Relaxed structures from a DFT study of In on Al's site at the threading mixed (a+c) dislocation in AlN (P63mc)

They can include metastable forms and reference structures, such as a clean host or a free molecule. Learned potentials proposed many of the starting structures, and made any amorphous part.

The defect in the dipole's cell (Al335InN336, charge -1, net moment 1 μB), relaxed in r2SCAN:
672
Lattice="18.421 -18.8895 1.8583 18.7425 18.8895 -2.6399 0 0 9.9566" pbc="T T T"
N 16.717 11.734 -1.463
N 22.897 11.657 -1.543
Al 27.494 7.229 -1.398
N 19.835 11.701 -1.423
N 15.398 14.482 -1.411
Al 25.941 9.851 -1.263
N 21.567 14.379 -1.276
Al 13.495 9.957 -1.159
N 18.487 14.43 -1.237
Al 24.437 7.208 -1.077
Al 26.07 4.579 -1.042
Al 15.111 7.209 -1.002
Al 22.876 9.873 -0.997
Al 24.464 12.519 -1.015
N 20.397 17.106 -0.97
N 17.313 17.176 -0.952
Al 18.26 7.216 -0.885
Al 21.368 7.204 -0.91
Al 16.656 9.922 -0.94
Al 19.787 9.899 -0.891
Al 15.152 12.682 -0.938
Al 27.875 2.025 -0.783
Al 16.834 4.518 -0.799
Al 19.957 4.52 -0.771
Al 23.036 4.521 -0.844
Al 18.301 12.611 -0.791
Al 21.407 12.573 -0.819
Al 31.373 1.269 -0.704
Al 24.834 1.852 -0.683
Al 34.484 0.993 -0.633
Al 18.677 1.821 -0.581
Al 21.761 1.821 -0.608
Al 16.955 15.344 -0.601
Al 20.078 15.29 -0.571
Al 29.563 -0.505 -0.545
Al 26.637 -0.799 -0.415
N 31.875 4.67 -0.278
Al 18.909 18.017 -0.266
Al 9.441 0.452 -0.07
Al 33.418 3.707 -0.084
Al 28.51 -3.472 0.007
N 7.097 4.412 -0.014
Al 6.553 0.777 0.058
Al 3.495 0.868 0.067
Al 13.178 -3.684 0.24
N 8.836 7.094 0.301
Al 5.432 3.536 0.391
N 29.021 4.607 0.36
Al 30.297 -6.127 0.519
N 10.378 4.267 0.482
N 27.452 7.236 0.482
N 10.406 9.909 0.451
N 8.722 -4.671 0.64
Al 8.622 3.433 0.604
N 25.905 9.874 0.621
Al 11.769 -6.377 0.717
Al 7.196 6.206 0.7
N 11.968 7.114 0.652
N 7.175 -7.28 0.798
Al 30.591 3.78 0.78
N 26.057 4.559 0.838
N 24.419 7.21 0.81
N 13.533 9.936 0.759
N 32.667 -1.434 0.92
Al 29.034 6.373 0.902
N 15.13 7.19 0.911
N 22.855 9.887 0.895
N 24.419 12.557 0.873
Al 10.259 -9.026 0.987
Al 10.275 -3.882 1.008
In 31.911 -3.489 1.044
N 13.678 4.41 0.963
N 23.043 4.51 1.049
Al 10.366 6.125 1.042
N 18.271 7.209 1.019
N 21.367 7.202 0.986
Al 27.479 8.994 1.049
N 16.669 9.926 0.968
N 19.784 9.906 1.009
N 15.175 12.707 0.986
N 27.913 1.954 1.103
N 16.854 4.495 1.109
N 19.973 4.507 1.129
N 18.3 12.627 1.114
N 21.382 12.597 1.078
Al 8.747 -6.42 1.21
N 5.827 -4.578 1.172
N 31.36 1.508 1.188
N 24.853 1.831 1.215
Al 11.942 8.977 1.19
N 29.557 -0.52 1.332
N 34.494 1.074 1.272
N 12.5 1.611 1.33
N 15.603 1.763 1.314
N 18.696 1.802 1.321
N 21.78 1.804 1.292
Al 25.989 6.343 1.315
N 20.05 15.328 1.328
N 16.982 15.382 1.314
Al 27.632 3.744 1.394
Al 13.558 6.26 1.417
Al 24.412 8.982 1.376
Al 13.545 11.773 1.351
N 7.797 -1.972 1.502
N 20.513 -0.906 1.526
N 23.587 -0.897 1.502
N 26.637 -0.814 1.477
Al 12.16 3.441 1.54
Al 22.93 6.306 1.546
Al 15.082 9.021 1.46
Al 22.914 11.651 1.546
N 4.731 -1.836 1.609
N 11.318 -1.334 1.635
N 14.349 -0.996 1.637
N 17.432 -0.917 1.568
Al 34.28 -0.765 1.635
Al 24.616 3.635 1.639
Al 16.716 6.316 1.597
Al 19.84 6.313 1.635
Al 18.224 9.015 1.585
Al 21.334 8.991 1.557
Al 16.7 11.734 1.598
N 18.883 18.064 1.632
N 22.326 -14.389 1.714
N 19.211 -14.336 1.733
Al 7.387 -3.753 1.734
N 22.315 -3.617 1.722
Al 15.321 3.584 1.717
Al 21.549 3.612 1.75
Al 19.833 11.689 1.656
N 19.231 -3.613 1.752
N 25.412 -3.593 1.769
Al 31.32 -0.465 1.753
N 9.414 0.484 1.793
Al 18.45 3.615 1.774
N 33.392 3.809 1.79
Al 18.482 14.402 1.832
Al 21.559 14.357 1.807
Al 15.381 14.49 1.791
N 16.158 -14.266 1.895
N 20.934 -11.687 1.875
N 24.08 -11.739 1.93
N 22.546 -9.023 1.931
N 20.932 -6.318 1.872
N 24.052 -6.326 1.901
N 16.169 -3.633 1.867
N 28.474 -3.417 1.854
N 6.562 0.816 1.947
Al 23.364 0.918 1.928
Al 26.452 1.001 1.865
Al 29.524 1.35 1.897
Al 18.838 -17.975 1.953
N 17.838 -11.643 1.98
N 19.429 -8.991 1.962
N 25.691 -9.034 2.048
N 17.84 -6.308 1.964
Al 4.398 -3.646 1.986
Al 14.126 0.835 2.011
N 3.515 0.898 1.965
Al 17.194 0.899 1.99
Al 20.277 0.908 1.97
Al 33.025 2.033 2.038
N 16.344 -8.979 2.139
N 27.205 -6.266 2.068
N 13.153 -3.76 2.107
Al 28.264 -1.633 2.142
Al 17.31 17.139 2.121
Al 20.378 17.077 2.107
Al 20.733 -15.297 2.219
N 14.778 -6.342 2.192
Al 19.012 -1.801 2.206
Al 22.093 -1.8 2.173
Al 25.183 -1.765 2.168
Al 11.174 0.522 2.179
Al 17.666 -15.255 2.303
N 14.771 -11.608 2.263
Al 15.944 -1.824 2.284
Al 9.486 -1.485 2.336
Al 6.346 -1.02 2.283
Al 3.246 -0.924 2.34
N 5.454 3.571 2.297
Al 22.475 -12.618 2.426
Al 20.8 -4.507 2.372
Al 23.904 -4.5 2.383
Al 12.898 -1.97 2.399
Al 19.376 -12.58 2.457
Al 20.983 -9.903 2.513
N 13.269 -8.975 2.46
Al 19.403 -7.2 2.525
Al 22.502 -7.214 2.488
N 30.426 -6.154 2.479
Al 17.735 -4.506 2.455
Al 27.073 -4.402 2.493
N 8.636 3.435 2.494
Al 17.902 -9.878 2.625
Al 24.104 -9.931 2.552
Al 25.643 -7.196 2.582
N 11.718 -6.346 2.596
N 30.431 3.74 2.561
N 7.222 6.22 2.609
Al 16.321 -12.535 2.654
N 11.731 -11.603 2.684
Al 27.246 -9.948 2.744
Al 16.345 -7.203 2.699
Al 14.718 -4.553 2.659
Al 8.192 1.593 2.652
Al 5.111 1.742 2.659
Al 2.028 1.803 2.665
Al 28.8 -7.114 2.848
N 10.15 -3.665 2.778
Al 31.966 4.634 2.841
N 28.96 6.367 2.783
Al 14.842 -9.857 2.891
N 10.21 -9.001 2.867
N 27.427 8.979 2.933
Al 13.299 -7.213 3.019
Al 7.099 4.373 3.049
N 10.42 6.121 2.964
Al 13.297 -12.497 3.056
N 8.694 -6.367 3.089
Al 11.707 -4.559 3.111
N 11.977 8.955 3.107
Al 30.692 -4.347 3.198
N 25.931 6.314 3.202
Al 11.792 -9.863 3.279
N 27.526 3.676 3.261
N 13.587 6.24 3.327
N 24.374 8.967 3.265
N 13.569 11.774 3.265
N 32.328 -3.327 3.443
N 12.143 3.448 3.433
N 22.89 6.282 3.44
Al 8.805 7.083 3.361
N 15.103 9.012 3.371
N 22.899 11.656 3.435
Al 10.266 -7.255 3.459
N 34.277 -0.713 3.524
N 24.551 3.594 3.531
Al 29.094 4.623 3.469
N 16.714 6.298 3.503
N 19.819 6.294 3.535
N 18.229 9.007 3.487
N 21.317 8.983 3.453
Al 10.372 9.897 3.51
N 16.728 11.731 3.507
N 7.291 -3.668 3.599
N 31.328 -0.477 3.617
N 15.301 3.561 3.624
N 21.502 3.581 3.649
Al 10.421 4.297 3.566
Al 27.491 7.233 3.58
N 19.84 11.698 3.556
N 18.417 3.589 3.678
Al 11.95 7.126 3.712
Al 25.941 9.852 3.715
N 18.508 14.423 3.737
N 21.574 14.378 3.703
N 15.417 14.472 3.703
Al 8.841 -4.631 3.757
N 23.317 0.88 3.829
N 26.415 0.953 3.768
N 29.507 1.312 3.782
Al 13.506 9.939 3.827
N 18.854 -17.938 3.854
Al 7.225 -7.265 3.894
N 4.34 -3.6 3.877
N 14.1 0.799 3.906
N 17.159 0.865 3.889
N 20.234 0.874 3.871
N 33.025 2.072 3.919
Al 26.069 4.578 3.937
Al 24.436 7.208 3.902
Al 32.686 -1.575 4.035
Al 13.656 4.454 4.025
Al 15.114 7.203 3.979
Al 16.663 9.918 4.037
Al 22.877 9.873 3.981
Al 24.465 12.52 3.964
N 20.403 17.103 4.01
N 17.327 17.169 4.023
N 20.751 -15.267 4.121
N 18.971 -1.834 4.105
N 22.056 -1.833 4.074
N 25.156 -1.801 4.073
N 28.26 -1.695 4.057
N 11.156 0.551 4.054
Al 23.036 4.52 4.135
Al 18.262 7.214 4.094
Al 21.369 7.203 4.068
Al 19.789 9.897 4.089
Al 15.164 12.64 4.066
N 17.673 -15.213 4.197
N 15.903 -1.863 4.18
N 9.43 -1.381 4.237
N 6.293 -0.965 4.185
N 3.201 -0.876 4.24
Al 27.877 2.028 4.203
Al 16.835 4.516 4.18
Al 19.958 4.519 4.207
Al 18.307 12.606 4.188
Al 21.41 12.572 4.16
N 22.486 -12.596 4.329
Al 5.842 -4.602 4.269
N 17.693 -4.533 4.348
N 20.773 -4.53 4.271
N 23.895 -4.525 4.29
N 12.88 -2.025 4.278
Al 34.497 1.011 4.343
Al 31.382 1.286 4.295
Al 24.838 1.849 4.296
N 19.375 -12.557 4.353
N 20.976 -9.895 4.412
N 19.376 -7.208 4.421
N 22.489 -7.222 4.391
N 27.08 -4.459 4.42
Al 29.586 -0.504 4.424
Al 12.502 1.678 4.4
Al 15.589 1.794 4.389
Al 18.678 1.821 4.398
Al 21.764 1.82 4.37
Al 17.006 15.343 4.404
Al 20.087 15.288 4.41
N 16.307 -12.503 4.539
N 17.881 -9.868 4.517
N 24.111 -9.929 4.459
N 25.643 -7.217 4.495
N 14.656 -4.587 4.542
N 8.143 1.656 4.543
Al 17.369 -17.023 4.583
N 16.302 -7.213 4.587
Al 7.745 -2.047 4.601
Al 17.42 -0.893 4.646
Al 20.501 -0.889 4.603
Al 23.585 -0.88 4.58
Al 26.662 -0.812 4.56
N 1.992 1.848 4.564
N 5.074 1.789 4.558
N 27.266 -9.969 4.659
Al 4.703 -1.869 4.687
Al 11.29 -1.214 4.73
Al 14.337 -0.952 4.713
N 31.888 4.693 4.707
Al 18.914 18.016 4.713
Al 19.249 -14.368 4.816
Al 22.346 -14.417 4.788
N 14.805 -9.854 4.776
N 28.811 -7.171 4.759
Al 19.226 -3.595 4.831
Al 22.314 -3.6 4.797
Al 25.437 -3.569 4.836
N 13.259 -12.482 4.934
N 13.241 -7.236 4.903
Al 20.929 -6.304 4.95
Al 9.442 0.452 4.908
Al 33.421 3.717 4.9
Al 16.217 -14.301 4.989
Al 20.949 -11.698 4.954
Al 24.075 -11.749 4.999
Al 19.443 -8.988 5.043
Al 22.543 -9.017 5.006
Al 17.849 -6.293 5.048
Al 24.042 -6.308 4.974
N 11.623 -4.637 4.979
N 30.329 -4.367 5.005
Al 16.172 -3.607 4.952
Al 28.618 -3.488 5.029
Al 6.554 0.776 5.036
Al 3.498 0.868 5.045
N 7.097 4.411 4.964
Al 17.875 -11.655 5.067
Al 25.672 -9.03 5.115
Al 27.182 -6.255 5.134
N 11.744 -9.876 5.16
Al 16.374 -8.975 5.228
Al 13.179 -3.683 5.218
N 10.208 -7.282 5.339
Al 14.801 -6.321 5.286
N 28.994 4.635 5.329
N 8.835 7.09 5.278
Al 14.83 -11.622 5.354
Al 5.432 3.536 5.369
N 10.399 9.894 5.425
Al 30.345 -6.198 5.507
N 10.378 4.265 5.46
N 27.446 7.246 5.461
Al 13.314 -8.986 5.554
N 8.723 -4.671 5.618
Al 8.622 3.432 5.582
N 11.967 7.109 5.629
N 25.902 9.878 5.6
Al 11.77 -6.377 5.695
Al 30.57 3.857 5.731
Al 7.195 6.204 5.679
N 13.523 9.933 5.744
Al 11.789 -11.625 5.782
N 7.176 -7.279 5.776
N 26.057 4.558 5.818
N 24.417 7.21 5.788
N 32.674 -1.525 5.93
N 13.678 4.409 5.942
Al 29.025 6.392 5.885
N 15.129 7.189 5.891
N 16.67 9.92 5.945
N 22.854 9.888 5.873
N 24.416 12.559 5.851
Al 10.258 -9.024 5.965
Al 10.276 -3.881 5.986
Al 32.313 -3.386 6.005
N 23.044 4.509 6.027
Al 10.364 6.123 6.02
N 18.272 7.207 5.997
N 21.367 7.202 5.964
Al 27.475 9.001 6.029
N 19.782 9.906 5.989
N 15.156 12.646 5.963
N 5.829 -4.579 6.15
N 27.923 1.954 6.086
N 16.854 4.495 6.087
N 19.974 4.506 6.108
N 18.288 12.625 6.093
N 21.377 12.598 6.056
Al 8.747 -6.42 6.188
N 34.504 1.061 6.247
N 31.399 1.425 6.193
N 24.859 1.826 6.194
Al 11.936 8.971 6.17
N 29.562 -0.544 6.3
N 12.5 1.61 6.308
N 15.604 1.763 6.292
N 18.697 1.802 6.3
N 21.783 1.804 6.27
Al 25.986 6.344 6.293
Al 13.506 11.784 6.336
N 20.032 15.324 6.31
N 16.941 15.38 6.29
Al 27.631 3.745 6.379
Al 13.557 6.259 6.395
Al 15.078 9.024 6.438
Al 24.411 8.983 6.355
N 17.34 -16.977 6.48
N 7.798 -1.972 6.481
N 17.434 -0.917 6.546
N 20.516 -0.906 6.504
N 23.594 -0.898 6.479
N 26.655 -0.836 6.454
Al 12.159 3.44 6.519
Al 22.93 6.306 6.524
Al 21.333 8.991 6.535
Al 22.911 11.652 6.524
N 4.734 -1.837 6.588
N 11.319 -1.334 6.613
N 14.349 -0.995 6.615
Al 34.288 -0.775 6.601
Al 24.616 3.633 6.617
Al 16.715 6.316 6.576
Al 19.84 6.312 6.613
Al 18.223 9.014 6.564
Al 16.692 11.725 6.586
Al 19.827 11.692 6.634
Al 15.27 14.462 6.642
N 18.869 18.06 6.611
N 22.327 -14.388 6.692
N 19.214 -14.333 6.711
Al 7.388 -3.753 6.713
N 19.235 -3.612 6.729
N 22.326 -3.616 6.699
N 25.444 -3.593 6.74
Al 31.322 -0.504 6.728
Al 15.321 3.584 6.695
Al 21.549 3.612 6.728
N 20.934 -6.317 6.85
N 16.171 -3.633 6.845
N 9.415 0.483 6.771
Al 26.461 0.992 6.839
Al 18.45 3.615 6.753
N 33.396 3.794 6.771
Al 18.449 14.402 6.818
Al 21.548 14.358 6.787
Al 18.843 -17.972 6.931
N 16.162 -14.26 6.875
N 20.935 -11.686 6.854
N 24.08 -11.74 6.908
N 19.431 -8.99 6.94
N 22.547 -9.022 6.91
N 17.841 -6.306 6.942
N 24.055 -6.325 6.879
N 28.61 -3.476 6.928
N 6.563 0.816 6.926
N 3.517 0.898 6.944
Al 20.278 0.907 6.948
Al 23.367 0.917 6.906
Al 29.548 1.346 6.866
N 17.84 -11.64 6.959
N 25.689 -9.036 7.025
N 27.204 -6.278 7.042
Al 4.402 -3.646 6.965
Al 14.126 0.835 6.989
Al 17.195 0.899 6.968
Al 33.033 2.014 7.012
N 16.346 -8.976 7.117
N 13.153 -3.759 7.085
Al 25.186 -1.765 7.147
Al 28.278 -1.636 7.133
Al 17.294 17.13 7.101
Al 20.369 17.076 7.086
Al 20.735 -15.296 7.197
N 14.775 -11.6 7.239
N 14.779 -6.341 7.17
Al 19.013 -1.801 7.184
Al 22.095 -1.799 7.15
Al 11.174 0.522 7.157
Al 17.67 -15.25 7.283
Al 20.805 -4.506 7.349
Al 15.945 -1.823 7.263
Al 9.486 -1.485 7.314
Al 6.347 -1.02 7.261
Al 3.248 -0.924 7.319
N 5.455 3.57 7.276
Al 19.377 -12.578 7.436
Al 22.475 -12.618 7.405
N 13.27 -8.973 7.438
N 30.392 -6.206 7.395
Al 17.737 -4.505 7.433
Al 23.915 -4.498 7.358
Al 12.898 -1.97 7.377
Al 20.983 -9.902 7.491
Al 24.103 -9.932 7.53
Al 19.404 -7.198 7.504
Al 22.502 -7.212 7.466
Al 27.069 -4.424 7.476
N 8.636 3.435 7.472
N 30.43 3.722 7.503
Al 16.322 -12.531 7.632
Al 17.903 -9.877 7.604
Al 25.64 -7.2 7.563
N 11.718 -6.345 7.574
Al 14.719 -4.552 7.637
Al 8.193 1.593 7.63
Al 5.112 1.741 7.638
Al 2.03 1.803 7.643
N 7.221 6.219 7.588
N 11.73 -11.597 7.662
Al 27.241 -9.955 7.723
Al 16.346 -7.201 7.677
N 10.208 -8.998 7.845
Al 28.788 -7.138 7.825
N 10.149 -3.664 7.756
Al 31.967 4.616 7.813
N 28.964 6.357 7.766
Al 14.844 -9.852 7.87
Al 30.342 -4.326 7.876
N 32.151 -3.454 7.92
N 10.419 6.121 7.943
N 27.428 8.977 7.913
Al 13.303 -12.478 8.039
Al 13.299 -7.21 7.998
Al 7.099 4.373 8.027
N 8.692 -6.365 8.067
Al 11.707 -4.558 8.089
N 11.971 8.956 8.087
N 27.531 3.68 8.243
N 25.931 6.315 8.179
N 24.373 8.968 8.243
Al 11.791 -9.857 8.257
N 13.586 6.241 8.306
Al 8.805 7.083 8.34
N 15.095 9.021 8.348
N 13.527 11.806 8.256
Al 10.265 -7.252 8.438
N 12.143 3.448 8.411
N 22.89 6.283 8.419
N 21.315 8.985 8.431
N 34.251 -0.743 8.486
N 24.55 3.596 8.508
Al 10.421 4.297 8.545
Al 29.111 4.608 8.455
N 16.712 6.301 8.481
N 19.817 6.295 8.514
N 18.224 9.01 8.467
Al 10.368 9.9 8.492
N 7.288 -3.668 8.579
N 31.294 -0.516 8.593
N 15.3 3.562 8.602
N 21.501 3.582 8.627
Al 8.84 -4.629 8.736
N 26.407 0.956 8.739
N 29.503 1.305 8.75
N 18.416 3.59 8.656
Al 11.949 7.129 8.69
N 18.859 -17.94 8.833
N 20.232 0.875 8.848
N 23.313 0.882 8.807
Al 7.222 -7.263 8.874
N 4.333 -3.6 8.856
N 14.099 0.799 8.885
N 17.158 0.865 8.867
N 33.021 2.052 8.891
N 25.139 -1.8 9.049
N 28.224 -1.674 9.024
Al 32.656 -1.609 8.973
N 11.155 0.551 9.032
Al 13.655 4.455 9.003
N 20.752 -15.268 9.099
N 18.968 -1.834 9.082
N 22.048 -1.832 9.051
N 17.675 -15.217 9.177
Al 5.838 -4.601 9.248
N 20.765 -4.531 9.248
N 15.901 -1.863 9.159
N 9.429 -1.381 9.215
N 6.29 -0.965 9.164
N 3.196 -0.877 9.218
N 19.375 -12.558 9.332
N 22.485 -12.597 9.307
N 17.69 -4.534 9.326
N 23.872 -4.526 9.262
N 12.879 -2.025 9.256
N 20.975 -9.896 9.391
N 24.109 -9.931 9.437
N 19.374 -7.209 9.399
N 22.485 -7.224 9.369
N 26.996 -4.471 9.37
Al 12.502 1.678 9.378
Al 15.588 1.795 9.367
N 16.306 -12.506 9.517
N 17.879 -9.87 9.496
N 25.634 -7.222 9.474
N 14.655 -4.588 9.52
N 8.143 1.656 9.521
N 1.988 1.846 9.542
N 5.072 1.789 9.537
Al 17.372 -17.028 9.561
N 27.263 -9.972 9.639
N 16.301 -7.215 9.565
Al 7.743 -2.046 9.579
Al 17.418 -0.893 9.624
Al 20.496 -0.888 9.582
Al 23.574 -0.878 9.56
N 28.793 -7.179 9.743
N 30.086 -4.422 9.692
Al 4.699 -1.869 9.665
Al 11.289 -1.214 9.708
Al 14.336 -0.952 9.692
Al 19.249 -14.369 9.794
Al 22.346 -14.418 9.767
N 14.804 -9.858 9.755
Al 19.221 -3.595 9.809
Al 22.302 -3.6 9.775
Al 25.401 -3.57 9.821
N 13.259 -12.491 9.915
Al 20.948 -11.699 9.932
N 13.241 -7.237 9.882
Al 20.926 -6.304 9.928
Al 16.17 -3.607 9.93
Al 16.218 -14.305 9.967
Al 24.074 -11.75 9.977
Al 17.874 -11.657 10.046
Al 19.442 -8.989 10.022
Al 22.542 -9.018 9.984
Al 17.847 -6.294 10.026
Al 24.036 -6.307 9.951
N 11.622 -4.638 9.957
N 11.744 -9.879 10.138
Al 25.67 -9.031 10.094
Al 27.167 -6.248 10.111
Al 16.373 -8.976 10.207
Al 14.83 -11.626 10.335
N 10.207 -7.283 10.317
Al 14.8 -6.322 10.264
Al 13.313 -8.988 10.533
Al 11.791 -11.629 10.763
N 17.33 -16.987 11.458
